Relaxed crystal structures

ZnZrNb2O8 (P2), relaxed in r2SCAN+rVV10:
{"group": "P2", "cell": {"a": 4.816, "b": 5.7, "c": 5.046, "beta": 91.19}, "sites": [["Zn", "1a", 0, 0, 0], ["Zr", "1b", 0, 0.3786, 0.5], ["Nb", "1c", 0.5, 0.523, 0], ["Nb", "1d", 0.5, 0.891, 0.5], ["O", "2e", 0.2331, 0.0859, 0.3393], ["O", "2e", 0.2425, 0.316, 0.8375], ["O", "2e", 0.2771, 0.5916, 0.3157], ["O", "2e", 0.2832, 0.8025, 0.8104]]}

ZnZrNb2O8 (C2/c), relaxed in r2SCAN+rVV10:
{"group": "C2/c", "cell": {"a": 9.646, "b": 10.932, "c": 5.047, "beta": 92.65}, "sites": [["Zn", "4e", 0, 0.1702, 0.25], ["Zr", "4e", 0, 0.6252, 0.25], ["Nb", "8f", 0.2695, 0.4004, 0.2198], ["O", "8f", 0.1162, 0.2073, 0.5946], ["O", "8f", 0.1231, 0.3043, 0.0654], ["O", "8f", 0.1305, 0.4595, 0.4836], ["O", "8f", 0.1384, 0.0525, 0.0958]]}

ZnTiNb2O8 (C2/c), relaxed in r2SCAN+rVV10:
{"group": "C2/c", "cell": {"a": 9.319, "b": 11.337, "c": 4.971, "beta": 89.82}, "sites": [["Zn", "4e", 0, 0.1619, 0.25], ["Ti", "4e", 0, 0.6603, 0.25], ["Nb", "8f", 0.2552, 0.4063, 0.2503], ["O", "8f", 0.1166, 0.1972, 0.5922], ["O", "8f", 0.1156, 0.3132, 0.0707], ["O", "8f", 0.1312, 0.4395, 0.5806], ["O", "8f", 0.1427, 0.0515, 0.0711]]}

ZnZrNb2O8 (C2/c), relaxed in HSEsol:
{"group": "C2/c", "cell": {"a": 9.587, "b": 10.873, "c": 5.017, "beta": 92.84}, "sites": [["Zn", "4e", 0, 0.1703, 0.25], ["Zr", "4e", 0, 0.6262, 0.25], ["Nb", "8f", 0.2685, 0.4017, 0.2209], ["O", "8f", 0.1163, 0.2067, 0.5984], ["O", "8f", 0.1226, 0.3056, 0.0675], ["O", "8f", 0.1311, 0.4594, 0.4873], ["O", "8f", 0.1398, 0.0528, 0.0946]]}

ScNbO4 (P2/c), relaxed in r2SCAN+rVV10:
{"group": "P2/c", "cell": {"a": 4.816, "b": 5.663, "c": 5.079, "beta": 91.11}, "sites": [["Sc", "2e", 0, 0.1836, 0.25], ["Nb", "2f", 0.5, 0.6849, 0.25], ["O", "4g", 0.2363, 0.1125, 0.5919], ["O", "4g", 0.2806, 0.3951, 0.0612]]}

AcNbO4 (I41/a), relaxed in r2SCAN+rVV10:
{"group": "I4_1/a", "origin": 2, "cell": {"a": 5.502, "c": 11.981}, "sites": [["Ac", "4a", 0, 0.25, 0.125], ["Nb", "4b", 0, 0.25, 0.625], ["O", "16f", 0.1526, 0.0093, 0.709]]}

LaNbO4 (C2/c), relaxed in r2SCAN+rVV10:
{"group": "I2/c", "cell": {"a": 5.561, "b": 11.477, "c": 5.196, "beta": 94.2}, "sites": [["La", "4e", 0, 0.6297, 0.25], ["Nb", "4e", 0, 0.1036, 0.25], ["O", "8f", 0.236, 0.0325, 0.05], ["O", "8f", 0.1497, 0.2052, 0.488]]}
